Relaxed point defects in Cu4SiP8 (I41/a)

Each is one defect in a periodic cell, named by the atoms that it adds and removes. Nearby atoms may have rearranged, and its site needn't be the most stable one. Unless it was free, the lattice is the bulk crystal's, which may come from another functional.

One P vacancy (Cu24P47Si6, charge -2, atomic moments summing to 0.6 μB), loosely relaxed in r2SCAN:
77
Lattice="6.0918 -6.0918 -8.5502 -6.0918 -6.0918 -8.5502 6.0918 6.0918 -8.5502" pbc="T T T"
Cu 6.336 -5.346 -21.7
P 3.351 -7.295 -20.848
P 4.701 -4.131 -20.626
Cu 2.501 -2.947 -20.348
Cu 2.359 -8.982 -19.705
P 4.222 -5.849 -19.385
Si 6.096 -3.05 -19.221
P 2.796 -4.929 -17.941
P 4.984 -1.637 -17.88
P 9.461 -1.181 -17.944
P 1.442 -8.096 -17.763
P 7.198 -4.44 -17.819
Cu 3.603 -3.165 -16.749
Cu 8.592 -2.891 -16.736
P 1.889 -6.371 -16.514
P 1.494 -1.85 -16.531
P 10.379 0.251 -16.521
Si 0.113 -9.262 -16.34
Cu 6.257 -5.564 -16.049
Cu 5.736 -0.587 -15.968
Cu 0.178 -5.499 -15.327
Cu -0.02 -0.523 -15.3
P 3.318 -7.281 -15.068
P 8.878 1.143 -15.13
P 1.244 -10.647 -15.021
P -1.009 -7.795 -15
P 4.705 -4.15 -14.984
P 7.421 -1.946 -15.003
P 3.939 0.392 -14.874
Cu 2.385 -2.813 -14.617
Cu 2.428 -9.002 -13.938
P 4.228 -5.827 -13.675
P 7.986 -0.299 -13.705
Si 6.081 -3.055 -13.583
P -1.043 -1.698 -13.565
P 1.114 -4.437 -13.532
P 4.748 1.911 -13.524
P 3.351 -1.131 -13.445
Cu -0.145 -6.715 -13.171
Cu 6.313 0.564 -12.489
P 2.786 -4.937 -12.237
P 7.144 -4.478 -12.187
P 1.418 -8.085 -12.076
Si 0.018 -3.076 -12.116
P 5.015 -1.682 -12.142
P -1.882 -5.85 -12.003
P 1.89 -0.287 -11.992
Cu 3.631 2.877 -11.783
Cu 3.672 -3.231 -11.053
P 1.893 -6.381 -10.801
P -1.347 -4.173 -10.703
P 1.426 -1.997 -10.724
P 7.206 1.634 -10.675
P 5.024 4.412 -10.704
P -2.835 -7.283 -10.61
P 2.778 1.153 -10.569
Cu 6.314 -5.528 -10.321
Cu 5.982 -0.639 -10.338
Cu -0.18 -0.677 -9.667
Cu 0.156 -5.574 -9.601
Si 6.168 3.088 -9.287
P -4.036 -6.167 -9.16
P 4.76 -4.141 -9.238
Cu -2.339 -2.811 -9.206
P 4.264 0.267 -9.162
Cu 2.511 -2.902 -8.894
P 4.755 1.979 -7.902
P 1.097 -4.44 -7.849
P -1.05 -1.637 -7.763
P 3.398 -1.187 -7.723
Si 0.004 -3.098 -6.392
P 1.909 -0.312 -6.314
Cu 3.712 2.816 -6.048
Cu 3.681 -3.243 -5.398
P 1.409 -1.996 -5.029
P 2.771 1.146 -4.888
Cu -0.143 -0.609 -3.95

One interstitial Cu atom (Cu25P48Si6, charge -1), relaxed in r2SCAN:
79
Lattice="6.0918 -6.0918 -8.5502 -6.0918 -6.0918 -8.5502 6.0918 6.0918 -8.5502" pbc="T T T"
Cu 6.219 -5.464 -21.713
P 3.344 -7.307 -20.75
P 4.675 -4.102 -20.622
Cu 2.471 -2.922 -20.304
Cu 2.446 -9.028 -19.607
P 4.225 -5.822 -19.357
Si 6.093 -3.046 -19.229
P 2.772 -4.923 -17.935
P 9.415 -1.171 -17.933
P 1.4 -8.069 -17.792
P 7.172 -4.441 -17.827
P 5.014 -1.651 -17.827
Cu 3.639 -3.199 -16.751
Cu 8.547 -2.894 -16.751
P 1.865 -6.367 -16.514
P 10.328 0.269 -16.506
Si -0.001 -9.136 -16.397
P 1.398 -1.972 -16.415
Cu 6.2 -5.498 -16.024
Cu 5.982 -0.596 -16.023
Cu 0.145 -5.519 -15.327
Cu -0.133 -0.575 -15.325
P 3.291 -7.268 -15.073
P 8.905 1.171 -15.06
P 1.076 -10.556 -15.004
P -1.074 -7.714 -15.001
P 4.67 -4.119 -14.911
P 7.518 -1.972 -14.913
P 4.254 0.279 -14.867
Cu 2.466 -2.889 -14.586
Cu 2.431 -9.012 -13.916
P 4.174 -5.813 -13.626
P 8.023 -0.281 -13.626
P 4.701 1.962 -13.556
P 1.086 -4.447 -13.524
Si 6.094 -3.045 -13.542
P -1.079 -1.651 -13.527
P 3.311 -1.126 -13.446
Cu -0.126 -6.716 -13.159
Cu 6.266 0.582 -12.49
P 2.759 -4.88 -12.2
P 7.178 -4.466 -12.159
P 5.009 -1.625 -12.16
P 1.421 -8.08 -12.072
Si 0.005 -3.047 -12.144
P -1.883 -5.88 -12.016
P 1.882 -0.204 -12.022
Cu 3.623 2.923 -11.755
Cu 3.652 -3.154 -11.057
P 1.874 -6.363 -10.809
P -1.473 -4.11 -10.775
P 1.476 -1.985 -10.768
P 7.17 1.644 -10.668
P 5.016 4.445 -10.668
P -2.78 -7.286 -10.565
P 2.78 1.196 -10.568
Cu 6.247 -5.492 -10.322
Cu 5.933 -0.601 -10.321
Cu 0.106 -5.559 -9.674
Cu -0.104 -0.539 -9.67
Cu -0.001 -3.052 -9.309
Si 6.093 3.044 -9.264
P 4.693 -4.118 -9.237
P -4.216 -6.365 -9.149
P 4.209 0.27 -9.148
Cu -2.519 -3.127 -8.861
Cu 2.524 -2.979 -8.862
P 4.698 1.966 -7.863
P 1.064 -4.494 -7.789
P -1.052 -1.607 -7.788
P -3.307 -4.922 -7.728
P 3.305 -1.175 -7.731
Si 0.007 -3.052 -6.386
P 1.835 -0.282 -6.323
Cu 3.629 2.886 -6.037
Cu 3.666 -3.167 -5.363
P 1.397 -1.965 -5.009
P 2.781 1.125 -4.898
Cu -0.165 -0.587 -3.939

One interstitial Si atom (Cu24P48Si7, charge +2), loosely relaxed in r2SCAN:
79
Lattice="6.0918 -6.0918 -8.5502 -6.0918 -6.0918 -8.5502 6.0918 6.0918 -8.5502" pbc="T T T"
Cu 6.228 -5.568 -21.744
P 3.374 -7.286 -20.807
P 4.696 -4.089 -20.59
Cu 2.55 -2.874 -20.295
Cu 2.54 -9.013 -19.622
P 4.266 -5.859 -19.368
Si 6.126 -3.062 -19.176
P 9.41 -1.193 -18.005
P 2.835 -4.931 -17.939
P 1.476 -8.099 -17.806
P 7.239 -4.457 -17.835
P 5.063 -1.617 -17.82
Cu 3.688 -3.195 -16.779
Cu 8.603 -2.906 -16.773
Si -0.051 -9.167 -16.554
P 10.299 0.231 -16.597
P 1.875 -6.367 -16.545
P 1.469 -1.987 -16.465
Cu 6.279 -5.487 -16.018
Cu 5.959 -0.551 -16.013
Cu 0.162 -5.502 -15.365
Cu -0.222 -0.765 -15.435
P 0.729 -10.866 -15.273
P -1.023 -7.689 -15.13
P 3.453 -7.11 -15.102
P 8.929 1.168 -15.113
P 7.538 -1.954 -14.973
P 4.76 -4.073 -14.944
P 4.25 0.313 -14.79
Cu 2.51 -2.878 -14.621
Si 2.769 -9.107 -14.099
Cu 0.254 -9.19 -13.744
P 8.057 -0.29 -13.69
P 4.327 -5.746 -13.635
P 1.117 -4.44 -13.571
Si 6.17 -3.021 -13.548
P -1.029 -1.671 -13.524
P 3.377 -1.17 -13.417
P 4.973 1.894 -13.448
Cu -0.119 -6.734 -13.219
Cu 6.411 0.479 -12.412
P 2.8 -4.879 -12.287
P 1.501 -8.102 -12.063
P 7.239 -4.437 -12.146
Si 0.051 -3.059 -12.135
P 5.074 -1.639 -12.14
P -1.82 -5.828 -11.992
P 1.909 -0.267 -12.034
Cu 3.651 2.922 -11.873
Cu 3.608 -3.14 -11.103
P 1.919 -6.306 -10.851
P 1.435 -1.963 -10.752
P -1.347 -4.121 -10.723
P 7.264 1.658 -10.687
P 5.05 4.443 -10.705
P 2.804 1.175 -10.616
P -2.736 -7.228 -10.534
Cu 6.291 -5.498 -10.33
Cu 5.98 -0.644 -10.274
Cu 0.213 -5.47 -9.635
Cu -0.088 -0.594 -9.637
P 4.645 -4.156 -9.353
Si 6.151 3.044 -9.301
P 4.255 0.279 -9.183
P -4.167 -6.295 -9.099
Cu -2.409 -3.174 -8.893
Cu 2.464 -2.893 -8.919
P 4.73 1.98 -7.912
P 1.127 -4.435 -7.812
P -1.006 -1.657 -7.826
P 3.297 -1.141 -7.771
P -3.326 -4.748 -7.524
Si 0.107 -3.018 -6.397
P 1.916 -0.239 -6.294
Cu 3.701 2.896 -6.079
Cu 3.724 -3.164 -5.388
P 1.498 -1.941 -5.016
P 2.841 1.19 -4.878
Cu -0.065 -0.577 -3.934

One interstitial Si atom (Cu24P48Si7, charge +4), loosely relaxed in r2SCAN:
79
Lattice="6.0918 -6.0918 -8.5502 -6.0918 -6.0918 -8.5502 6.0918 6.0918 -8.5502" pbc="T T T"
Cu 6.262 -5.521 -21.774
P 3.349 -7.281 -20.815
P 4.637 -4.096 -20.57
Cu 2.498 -2.892 -20.294
Cu 2.536 -9.031 -19.649
P 4.259 -5.89 -19.369
Si 6.1 -3.104 -19.149
P 2.831 -4.929 -17.963
P 9.479 -1.185 -17.964
P 1.494 -8.084 -17.848
P 7.241 -4.469 -17.807
P 5.059 -1.622 -17.836
Cu 3.691 -3.2 -16.803
Cu 8.616 -2.904 -16.782
P 1.872 -6.373 -16.573
Si 0.038 -9.095 -16.502
P 10.361 0.28 -16.54
P 1.456 -1.987 -16.445
Cu 6.248 -5.532 -16.035
Cu 6.008 -0.578 -16.046
Cu 0.194 -5.474 -15.381
Cu -0.168 -0.705 -15.404
P -0.994 -7.645 -15.097
P 3.427 -7.176 -15.13
P 8.909 1.163 -15.112
P 1.14 -10.556 -15.038
P 4.733 -4.127 -14.957
P 7.539 -1.972 -14.976
P 4.254 0.213 -14.868
Cu 2.533 -2.926 -14.64
Si 2.65 -9.013 -13.908
P 8.004 -0.276 -13.699
P 4.314 -5.803 -13.62
P 1.135 -4.445 -13.554
Si 6.148 -3.046 -13.572
P 4.78 1.927 -13.613
Cu -0.046 -9.08 -13.525
P -1.017 -1.61 -13.512
P 3.357 -1.207 -13.424
Cu -0.082 -6.619 -13.203
Cu 6.297 0.516 -12.451
P 2.828 -4.879 -12.271
P 7.227 -4.45 -12.174
P 5.068 -1.642 -12.163
Si 0.056 -3.049 -12.14
P 1.46 -8.072 -12.024
P -1.832 -5.814 -12.016
P 1.909 -0.287 -12.016
Cu 3.646 2.876 -11.789
Cu 3.666 -3.155 -11.077
P 1.971 -6.287 -10.813
P -1.337 -4.124 -10.749
P 1.452 -1.989 -10.741
P 7.228 1.637 -10.687
P 5.06 4.414 -10.717
P -2.716 -7.255 -10.589
P 2.797 1.136 -10.585
Cu 6.316 -5.443 -10.327
Cu 5.978 -0.63 -10.297
Cu 0.213 -5.483 -9.662
Cu -0.084 -0.619 -9.666
P 4.73 -4.122 -9.282
Si 6.142 3.028 -9.291
P -4.185 -6.375 -9.175
P 4.264 0.266 -9.159
Cu -2.396 -3.201 -8.93
Cu 2.499 -2.907 -8.909
P -1.024 -1.673 -7.859
P 4.727 1.98 -7.897
P -3.209 -4.955 -7.789
P 1.128 -4.454 -7.839
P 3.315 -1.163 -7.749
Si 0.095 -3.019 -6.447
P 1.91 -0.25 -6.309
Cu 3.7 2.941 -6.08
Cu 3.615 -3.156 -5.401
P 1.463 -1.952 -5.025
P 2.833 1.198 -4.905
Cu -0.053 -0.575 -3.909

One interstitial Si atom (Cu24P48Si7, charge -2), loosely relaxed in r2SCAN:
79
Lattice="6.0918 -6.0918 -8.5502 -6.0918 -6.0918 -8.5502 6.0918 6.0918 -8.5502" pbc="T T T"
Cu 6.252 -5.491 -21.769
P 3.364 -7.268 -20.866
P 4.723 -4.089 -20.681
Cu 2.539 -2.822 -20.365
Cu 2.471 -8.939 -19.641
P 4.31 -5.828 -19.44
Si 6.066 -3.05 -19.2
P 2.963 -4.889 -17.973
P 9.392 -1.12 -17.955
P 7.108 -4.484 -17.851
P 4.99 -1.584 -17.868
P 1.447 -8.077 -17.773
Cu 3.636 -3.106 -16.78
Cu 8.601 -2.947 -16.833
P 1.912 -6.274 -16.605
P 1.321 -2.016 -16.582
P 10.267 0.311 -16.508
Si -0.01 -9.103 -16.404
Cu 6.157 -5.498 -16.04
Cu 5.903 -0.593 -16.026
Cu 0.19 -5.38 -15.438
Cu -0.161 -0.609 -15.412
P 3.243 -7.23 -15.142
P 7.473 -2.012 -15.07
P 8.814 1.18 -15.085
P 1.031 -10.541 -15.037
P -1.118 -7.709 -15.016
P 4.629 -4.135 -14.984
P 4.169 0.269 -14.872
Cu 2.37 -2.881 -14.686
Cu 2.25 -8.875 -13.982
Si 4.293 2.229 -13.758
P 4.173 -5.81 -13.703
Si 6.095 -3.1 -13.655
P 7.989 -0.377 -13.733
P -1.025 -1.661 -13.58
P 1.07 -4.435 -13.533
P 3.288 -1.19 -13.482
Cu -0.16 -6.58 -13.282
P 5.016 -1.766 -12.256
P 2.755 -4.912 -12.245
P 7.188 -4.391 -12.177
Cu 6.531 0.045 -12.182
P 1.261 -7.96 -12.085
Si 0.031 -3.012 -12.137
P -1.869 -5.764 -12.038
P 1.905 -0.227 -12.048
P 4.978 1.556 -11.774
Cu 3.426 3.375 -11.826
Cu 3.653 -3.196 -11.062
P 1.812 -6.295 -10.795
P -1.399 -4.066 -10.754
P 1.458 -1.939 -10.766
P 7.431 1.631 -10.801
P 2.869 1.277 -10.726
P -2.765 -7.198 -10.62
Cu 6.209 -5.445 -10.368
Cu 5.643 -1.136 -10.179
Cu -0.078 -0.577 -9.671
Cu 0.104 -5.432 -9.607
Si 6.078 2.956 -9.586
P -4.261 -6.345 -9.205
P 4.687 -4.084 -9.246
P 4.154 0.24 -9.232
Cu -2.46 -3.204 -8.902
Cu 2.453 -2.87 -8.909
P 4.725 1.979 -8.05
P -3.349 -4.954 -7.754
P 1.061 -4.374 -7.823
P -1.103 -1.606 -7.845
P 3.272 -1.12 -7.733
Si -0.041 -2.987 -6.411
P 1.826 -0.235 -6.306
Cu 3.755 2.839 -6.134
Cu 3.628 -3.191 -5.412
P 1.374 -1.927 -5.016
P 2.772 1.207 -4.923
Cu -0.165 -0.517 -4.009
P -1.079 -1.424 -2.128

One interstitial Si atom (Cu24P48Si7, charge -4), loosely relaxed in r2SCAN:
79
Lattice="6.0918 -6.0918 -8.5502 -6.0918 -6.0918 -8.5502 6.0918 6.0918 -8.5502" pbc="T T T"
Cu 6.237 -5.368 -21.747
P 3.283 -7.263 -20.813
P 4.663 -4.117 -20.615
Cu 2.509 -2.932 -20.315
Cu 2.508 -9.009 -19.62
P 4.219 -5.859 -19.369
Si 6.142 -3.051 -19.264
P 9.568 -1.499 -18.008
P 2.83 -4.888 -17.934
P 7.101 -4.511 -17.813
P 5.07 -1.676 -17.835
P 1.566 -7.951 -17.716
P 11.019 -0.274 -17.044
Cu 3.609 -3.137 -16.7
Cu 8.469 -2.982 -16.737
Si 0.054 -9.019 -16.458
P 1.491 -2.021 -16.52
P 1.924 -6.247 -16.442
Cu 6.211 -5.55 -15.972
Cu 5.926 -0.6 -15.999
Cu 0.092 -5.519 -15.324
Cu 0.018 -0.703 -15.206
P 8.814 1.243 -15.237
P 1.031 -10.559 -15.111
P -1.085 -7.74 -14.989
P 3.238 -7.199 -14.945
P 4.712 -4.142 -14.91
P 7.488 -1.959 -14.901
P 4.196 0.292 -14.879
Cu 2.332 -2.877 -14.565
Cu 2.077 -8.889 -13.967
P -1.132 -1.713 -13.561
P 7.929 -0.236 -13.63
P 4.195 -5.761 -13.532
P 1.057 -4.486 -13.489
Si 6.08 -3.027 -13.516
P 3.244 -1.125 -13.474
P 4.652 1.857 -13.436
Cu -0.098 -6.725 -13.136
Cu 6.199 0.486 -12.414
P 2.759 -4.781 -12.151
P 4.951 -1.541 -12.224
P 7.168 -4.45 -12.088
Si -0.079 -3.091 -12.144
P 1.438 -8.019 -11.983
P -1.868 -5.85 -12.007
P 1.781 -0.272 -12.018
Cu 3.309 2.727 -11.914
Cu 3.414 -2.875 -11.069
P 4.907 4.018 -10.991
P 1.283 -1.973 -10.76
P -1.411 -4.159 -10.7
P 7.227 1.607 -10.687
P -2.709 -7.306 -10.563
P 2.679 1.093 -10.553
P 2.248 -5.952 -10.333
Cu 6.314 -5.467 -10.172
Cu 5.968 -0.622 -10.239
P 5.165 -3.531 -9.752
Cu 0.14 -5.478 -9.58
Cu -0.209 -0.668 -9.559
Si 6.096 3.007 -9.368
P -4.113 -6.362 -9.182
P 4.195 0.236 -9.141
Cu -2.452 -3.1 -8.884
Si 3.521 -4.687 -8.82
Cu 2.049 -2.747 -8.758
P 4.708 1.952 -7.894
P -3.284 -4.893 -7.754
P -1.153 -1.623 -7.659
P 3.273 -1.195 -7.707
P 0.819 -4.389 -7.633
P 1.86 -0.306 -6.268
Si -0.143 -3.021 -6.229
Cu 3.607 2.851 -6.072
Cu 3.631 -3.227 -5.394
P 1.338 -1.937 -4.93
P 2.753 1.147 -4.872
Cu -0.175 -0.545 -3.787

One interstitial Si atom (Cu24P48Si7, charge +3, atomic moments summing to 0.6 μB), loosely relaxed in r2SCAN:
79
Lattice="6.0918 -6.0918 -8.5502 -6.0918 -6.0918 -8.5502 6.0918 6.0918 -8.5502" pbc="T T T"
P 6.932 -4.773 -23.796
Cu 6.244 -5.59 -21.753
P 3.355 -7.266 -20.799
P 4.699 -4.084 -20.606
Cu 2.531 -2.901 -20.306
Cu 2.548 -9.014 -19.625
P 4.277 -5.857 -19.374
Si 6.133 -3.071 -19.182
P 2.833 -4.932 -17.955
P 9.439 -1.186 -17.978
P 1.488 -8.096 -17.814
P 7.241 -4.463 -17.835
P 5.073 -1.623 -17.834
Cu 3.704 -3.207 -16.793
Cu 8.601 -2.905 -16.778
P 10.309 0.258 -16.568
Si -0.011 -9.157 -16.531
P 1.881 -6.372 -16.548
P 1.463 -1.998 -16.452
Cu 6.285 -5.475 -16.014
Cu 5.982 -0.563 -16.026
Cu 0.179 -5.496 -15.366
Cu -0.218 -0.75 -15.434
P -1.003 -7.681 -15.115
P 3.464 -7.122 -15.098
P 8.917 1.18 -15.106
P 7.544 -1.95 -14.965
P 4.761 -4.079 -14.943
P 4.236 0.261 -14.841
Cu 2.529 -2.902 -14.63
Si 2.674 -8.98 -13.94
Cu 0.189 -9.213 -13.709
P 8.019 -0.261 -13.686
P 4.336 -5.753 -13.626
P 1.124 -4.441 -13.561
P 4.823 1.947 -13.561
Si 6.17 -3.02 -13.548
P -1.041 -1.647 -13.512
P 3.372 -1.19 -13.417
Cu -0.101 -6.711 -13.213
Cu 6.317 0.529 -12.442
P 2.817 -4.866 -12.278
P 7.242 -4.435 -12.151
Si 0.046 -3.057 -12.132
P 5.072 -1.635 -12.141
P 1.489 -8.039 -12.04
P -1.822 -5.828 -12.007
P 1.912 -0.283 -12.025
Cu 3.668 2.915 -11.791
Cu 3.624 -3.134 -11.087
P 1.953 -6.272 -10.811
P -1.352 -4.127 -10.733
P 1.432 -1.97 -10.739
P 7.24 1.647 -10.686
P 5.068 4.45 -10.692
P -2.712 -7.264 -10.575
P 2.808 1.153 -10.604
Cu 6.305 -5.475 -10.327
Cu 5.997 -0.62 -10.286
Cu 0.206 -5.472 -9.641
Cu -0.082 -0.585 -9.631
P 4.677 -4.143 -9.326
Si 6.144 3.034 -9.29
P -4.165 -6.361 -9.157
P 4.264 0.272 -9.169
Cu -2.427 -3.202 -8.882
Cu 2.475 -2.897 -8.912
P -1.023 -1.672 -7.851
P 4.728 1.975 -7.899
P 1.124 -4.439 -7.821
P 3.312 -1.154 -7.76
P -3.302 -4.909 -7.694
Si 0.098 -3.01 -6.428
P 1.918 -0.247 -6.3
Cu 3.689 2.921 -6.082
Cu 3.702 -3.151 -5.393
P 1.482 -1.949 -5.02
P 2.84 1.191 -4.888
Cu -0.054 -0.573 -3.924

One interstitial Si atom (Cu24P48Si7, charge +1, atomic moments summing to 0.6 μB), loosely relaxed in r2SCAN:
79
Lattice="6.0918 -6.0918 -8.5502 -6.0918 -6.0918 -8.5502 6.0918 6.0918 -8.5502" pbc="T T T"
Cu 6.23 -5.588 -21.766
P 3.387 -7.292 -20.814
P 4.726 -4.083 -20.601
Cu 2.571 -2.924 -20.32
Cu 2.547 -9.024 -19.635
P 4.284 -5.852 -19.383
Si 6.143 -3.028 -19.181
P 9.413 -1.18 -17.979
P 2.847 -4.94 -17.943
P 1.462 -8.106 -17.832
P 7.237 -4.449 -17.842
P 5.033 -1.623 -17.829
Cu 3.666 -3.192 -16.772
Cu 8.613 -2.911 -16.771
P 1.87 -6.381 -16.562
P 10.318 0.235 -16.58
Si -0.04 -9.183 -16.549
P 1.482 -1.969 -16.519
Cu 6.281 -5.488 -16.021
Cu 5.933 -0.591 -15.995
Cu 0.173 -5.514 -15.356
Cu -0.187 -0.772 -15.448
P 0.756 -10.9 -15.31
P -0.998 -7.683 -15.13
P 3.424 -7.14 -15.122
P 8.924 1.158 -15.112
P 7.531 -1.974 -14.973
P 4.735 -4.104 -14.947
P 4.285 0.354 -14.767
Cu 2.489 -2.855 -14.629
Si 2.624 -9.106 -14.132
Cu 0.265 -9.242 -13.775
P 8.059 -0.31 -13.691
P 4.293 -5.779 -13.623
P 1.13 -4.435 -13.567
Si 6.155 -3.049 -13.552
P -1.011 -1.673 -13.53
P 3.377 -1.148 -13.429
P 5.006 1.9 -13.405
Cu -0.105 -6.735 -13.204
Cu 6.433 0.473 -12.41
P 2.794 -4.885 -12.254
P 5.069 -1.649 -12.155
P 7.228 -4.45 -12.144
Si 0.051 -3.071 -12.133
P 1.498 -7.996 -12.015
P -1.83 -5.855 -12.004
P 1.904 -0.268 -12.033
Cu 3.57 2.965 -11.958
Cu 3.612 -3.135 -11.098
P 1.899 -6.246 -10.739
P -1.368 -4.135 -10.74
P 1.439 -1.97 -10.748
P 7.271 1.642 -10.684
P 5.021 4.428 -10.717
P -2.757 -7.27 -10.575
P 2.801 1.19 -10.629
Cu 6.293 -5.532 -10.329
Cu 5.967 -0.647 -10.293
Cu 0.145 -5.453 -9.579
Cu -0.091 -0.6 -9.637
P 4.656 -4.164 -9.352
Si 6.152 3.046 -9.313
P 4.248 0.282 -9.19
P -4.112 -6.279 -9.141
Cu -2.383 -3.137 -8.922
Cu 2.479 -2.904 -8.911
P 4.747 1.972 -7.914
P 1.122 -4.423 -7.799
P -0.994 -1.65 -7.805
P 3.312 -1.151 -7.769
P -3.244 -4.52 -7.34
Si 0.108 -3.019 -6.371
P 1.924 -0.245 -6.301
Cu 3.706 2.889 -6.079
Cu 3.737 -3.175 -5.406
P 1.507 -1.937 -5.005
P 2.836 1.184 -4.879
Cu -0.075 -0.587 -3.938

One interstitial Si atom (Cu24P48Si7, charge -1, atomic moments summing to 0.6 μB), loosely relaxed in r2SCAN:
79
Lattice="6.0918 -6.0918 -8.5502 -6.0918 -6.0918 -8.5502 6.0918 6.0918 -8.5502" pbc="T T T"
Cu 6.25 -5.496 -21.778
P 3.369 -7.267 -20.856
P 4.727 -4.09 -20.684
Cu 2.537 -2.815 -20.364
Cu 2.479 -8.947 -19.644
P 4.3 -5.819 -19.436
Si 6.068 -3.038 -19.216
P 2.925 -4.894 -17.984
P 9.386 -1.115 -17.953
P 7.124 -4.466 -17.852
P 4.991 -1.593 -17.865
P 1.44 -8.083 -17.788
Cu 3.626 -3.119 -16.794
Cu 8.601 -2.938 -16.83
P 1.897 -6.289 -16.613
P 1.328 -2 -16.564
P 10.266 0.312 -16.51
Si -0.009 -9.109 -16.412
Cu 6.183 -5.5 -16.042
Cu 5.915 -0.584 -16.036
Cu 0.187 -5.388 -15.438
Cu -0.17 -0.609 -15.411
P 3.256 -7.224 -15.155
P 7.481 -2 -15.067
P 8.818 1.196 -15.093
P 1.042 -10.536 -15.036
P -1.105 -7.713 -15.019
P 4.643 -4.13 -15.003
P 4.166 0.253 -14.886
Cu 2.376 -2.888 -14.69
Cu 2.267 -8.876 -13.987
P 4.182 -5.805 -13.714
Si 6.102 -3.1 -13.661
P 8.002 -0.36 -13.742
Si 4.329 2.195 -13.743
P -1.033 -1.662 -13.579
P 1.071 -4.433 -13.54
P 3.291 -1.198 -13.491
Cu -0.153 -6.59 -13.282
P 2.763 -4.902 -12.261
P 5.015 -1.761 -12.265
P 7.189 -4.393 -12.18
Cu 6.54 0.065 -12.17
P 1.288 -7.958 -12.083
Si 0.026 -3.018 -12.139
P 1.892 -0.248 -12.06
P -1.862 -5.771 -12.038
Cu 3.411 3.33 -11.816
P 4.924 1.546 -11.725
Cu 3.653 -3.188 -11.061
P 1.824 -6.278 -10.8
P -1.404 -4.07 -10.757
P 1.446 -1.945 -10.764
P 7.39 1.681 -10.792
P 2.81 1.239 -10.699
P -2.761 -7.199 -10.619
Cu 6.21 -5.447 -10.371
Cu 5.637 -1.125 -10.185
Cu -0.08 -0.567 -9.674
Cu 0.108 -5.429 -9.615
Si 6.071 2.993 -9.53
P -4.259 -6.342 -9.21
P 4.686 -4.091 -9.249
P 4.149 0.239 -9.217
Cu -2.458 -3.205 -8.903
Cu 2.454 -2.873 -8.908
P 4.713 1.978 -8.031
P -1.095 -1.612 -7.851
P -3.347 -4.953 -7.763
P 1.055 -4.377 -7.823
P 3.276 -1.132 -7.725
Si -0.031 -2.983 -6.408
P 1.842 -0.238 -6.304
Cu 3.737 2.85 -6.128
Cu 3.639 -3.188 -5.406
P 1.379 -1.925 -5.016
P 2.778 1.202 -4.916
Cu -0.165 -0.52 -4.007
P -1.091 -1.432 -2.129

One interstitial P atom (Cu24P49Si6, charge +1), loosely relaxed in r2SCAN:
79
Lattice="6.0918 -6.0918 -8.5502 -6.0918 -6.0918 -8.5502 6.0918 6.0918 -8.5502" pbc="T T T"
Cu 6.244 -5.492 -21.706
P 3.279 -7.221 -20.811
P 4.686 -4.141 -20.668
Cu 2.435 -2.909 -20.323
Cu 2.339 -8.917 -19.63
P 4.203 -5.809 -19.371
Si 6.13 -3.119 -19.309
P 2.787 -4.899 -17.924
P 5.036 -1.775 -17.91
P 9.472 -1.179 -17.931
P 7.192 -4.431 -17.826
P 1.348 -7.979 -17.742
Cu 8.574 -2.879 -16.759
Cu 3.669 -3.19 -16.695
P 1.869 -6.285 -16.458
P 10.381 0.278 -16.514
P 1.436 -1.972 -16.414
Si -0.005 -9.129 -16.345
Cu 6.224 -5.466 -16.008
Cu 5.59 -1.215 -15.789
Cu 0.147 -5.431 -15.298
Cu -0.07 -0.566 -15.326
P 8.975 1.18 -15.068
P 1.086 -10.542 -14.978
P -1.077 -7.719 -14.959
P 3.307 -7.215 -15.032
P 4.701 -4.114 -14.888
P 7.541 -2.024 -14.893
P 4.169 0.227 -14.834
Cu 2.444 -2.899 -14.553
Cu 2.519 -9.03 -13.924
P 7.967 -0.235 -13.707
P 4.185 -5.793 -13.591
P 4.707 1.965 -13.633
P 1.054 -4.426 -13.457
Si 6.092 -3.036 -13.506
P -1.097 -1.637 -13.519
P 3.286 -1.173 -13.362
Cu -0.119 -6.67 -13.164
Cu 6.265 0.649 -12.52
P 2.743 -4.894 -12.177
P 1.425 -8.09 -12.137
P -1.913 -5.889 -12.052
P 7.152 -4.46 -12.125
Si -0.016 -2.994 -12.084
P 5.007 -1.629 -12.113
P 1.85 -0.275 -11.946
Cu 3.695 2.848 -11.755
Cu 3.65 -3.184 -11.041
P -1.721 -3.999 -10.921
P 1.916 -6.433 -10.819
P 5.047 4.411 -10.673
P -2.766 -7.298 -10.589
P 1.362 -1.956 -10.647
P 2.786 1.161 -10.553
P 7.183 1.65 -10.649
Cu 5.955 -0.525 -10.356
Cu 6.247 -5.505 -10.321
Cu -0.177 -0.548 -9.634
P -4.216 -6.389 -9.182
P 4.727 -4.101 -9.229
Si 6.114 3.047 -9.246
Cu 0.517 -6.107 -9.13
P 4.247 0.293 -9.128
P -1.205 -4.59 -8.963
Cu 2.527 -2.825 -8.897
Cu -2.678 -2.842 -8.797
P 1.253 -4.372 -7.857
P 4.693 1.999 -7.858
P -3.309 -4.932 -7.804
P -1.069 -1.468 -7.741
P 3.353 -1.129 -7.707
Si 0.012 -3.05 -6.492
P 1.85 -0.269 -6.311
Cu 3.638 2.87 -6.016
Cu 3.651 -3.158 -5.345
P 1.377 -1.979 -5.049
P 2.74 1.136 -4.884
Cu -0.161 -0.613 -3.935
